Relaxed structures from a DFT study of these cases:
- the reaction Li* + F* → Li vacancy + LiF(g) at a top Li atom (originally bonded to 5 F) on LiF(100)
- the reaction Li* + F* + 2 NH3(g) → Li vacancy + LiF(NH3)2(g) at a top Li atom (originally bonded to 5 F) on LiF(100)
- the etch reaction LiF(s) + 2 NH3(g) → LiF(NH3)2(g) of bulk LiF (Fm-3m)
- a top Li atom (originally bonded to 5 F) carrying 1 NH3 on LiF(100)

They can include metastable forms and reference structures, such as a clean host or a free molecule. Learned potentials proposed many of the starting structures, and made any amorphous part.

A molecule (1 F, 6 H, 1 Li and 2 N atoms), relaxed in r2SCAN+rVV10:
10
pbc="F F F"
Li -0.074 0.103 0.144
F 0.619 -0.88 -1.04
N -1.819 -0.958 0.183
H -2.679 -0.685 -0.275
H -2.068 -1.647 0.881
H -1.224 -1.418 -0.515
N 1.556 1.331 0.261
H 1.787 0.623 -0.446
H 2.266 1.291 0.981
H 1.635 2.241 -0.175
